Relaxed crystal structures

Hg2CdS3 (Cc), relaxed in r2SCAN+rVV10:
{"group": "Cc", "cell": {"a": 7.2, "b": 12.468, "c": 7.207, "beta": 109.52}, "sites": [["Hg", "4a", 0.0004, 0.0831, -0.0008], ["Hg", "4a", 0, 0.2507, 0.5], ["Cd", "4a", 0.4993, 0.0834, 0.4988], ["S", "4a", 0.3727, 0.4163, 0.1234], ["S", "4a", 0.3766, 0.0818, 0.1264], ["S", "4a", 0.3762, 0.249, 0.624]]}

HgCd4S5 (I-4), relaxed in r2SCAN+rVV10:
{"group": "I-4", "cell": {"a": 9.263, "c": 5.86}, "sites": [["Hg", "2a", 0, 0, 0], ["Cd", "8g", 0.1998, 0.4001, 0.0008], ["S", "2c", 0, 0.5, 0.25], ["S", "8g", 0.2016, 0.8992, 0.252]]}
